Relaxed point defects in Co (P4132)

Each is one defect in a periodic cell, named by the atoms that it adds and removes. Nearby atoms may have rearranged, and its site needn't be the most stable one. Unless it was free, the lattice is the bulk crystal's, which may come from another functional.

As in place of one Co atom (AsCo79, net moment 143.1 μB), relaxed in r2SCAN:
80
Lattice="6.0203 -6.0203 -6.0203 6.0203 6.0203 -6.0203 6.0203 6.0203 6.0203" pbc="T T T"
Co 10.812 -0.281 -9.701
Co 12.81 1.218 -9.302
Co 9.78 1.818 -8.722
Co 13.861 3.325 -8.279
Co 7.864 1.165 -7.182
Co 11.741 2.276 -7.207
Co 10.262 0.294 -6.8
Co 9.38 2.654 -6.36
Co 8.298 -1.186 -6.321
Co 8.36 4.789 -6.303
Co 14.262 4.816 -6.334
Co 6.364 0.336 -5.675
Co 11.264 4.24 -5.727
Co 7.237 -3.282 -5.255
Co 13.248 2.718 -5.27
Co 7.236 2.698 -5.248
Co 4.856 -4.151 -4.851
Co 10.881 1.842 -4.856
Co 8.74 0.75 -4.816
Co 4.848 1.839 -4.847
Co 8.759 6.787 -4.805
Co 14.741 6.794 -4.806
Co 9.345 -2.259 -4.202
Co 7.193 -1.165 -4.181
Co 9.34 3.758 -4.203
Co 15.369 3.803 -4.232
Co 7.191 4.853 -4.151
Co 13.207 4.86 -4.179
Co 4.811 -0.302 -3.77
Co 10.837 -0.313 -3.799
Co 10.855 5.721 -3.744
Co 11.703 3.358 -3.367
Co 5.692 -2.664 -3.338
Co 6.778 1.193 -3.326
Co 12.814 1.214 -3.323
Co 5.68 3.341 -3.347
Co 12.793 7.226 -3.304
Co 8.699 -0.336 -2.672
Co 3.731 1.825 -2.71
Co 9.822 1.789 -2.695
Co 8.704 5.691 -2.665
Co 14.696 5.681 -2.663
Co 9.78 7.84 -2.698
Co 7.846 3.311 -2.29
Co 13.86 3.318 -2.263
Co 13.831 9.347 -2.22
Co 4.18 -1.847 -1.855
Co 6.321 -0.734 -1.815
Co 4.175 4.165 -1.842
Co 10.187 4.178 -1.848
Co 6.347 5.243 -1.8
Co 12.337 5.241 -1.781
Co 1.87 1.17 -1.169
Co 7.861 1.174 -1.174
Co 5.718 2.249 -1.212
Co 11.761 2.341 -1.232
Co 7.862 7.192 -1.164
Co 11.729 8.241 -1.206
Co 4.221 0.324 -0.777
Co 10.158 0.293 -0.735
Co 10.228 6.322 -0.738
Co 3.357 2.682 -0.33
Co 9.364 2.673 -0.343
Co 8.275 4.81 -0.301
Co 9.371 8.698 -0.336
As 0.314 0.311 0.311
Co 6.358 0.346 0.343
Co 5.285 4.206 0.3
Co 11.263 4.222 0.324
Co 6.367 6.363 0.336
Co 11.308 10.156 0.294
Co 7.214 2.696 0.752
Co 4.857 1.84 1.171
Co 8.717 6.775 1.192
Co 9.332 3.729 1.826
Co 7.196 4.847 1.839
Co 5.686 3.349 2.676
Co 8.696 5.678 3.341
Co 6.317 5.285 4.136
Co 4.189 4.187 4.187
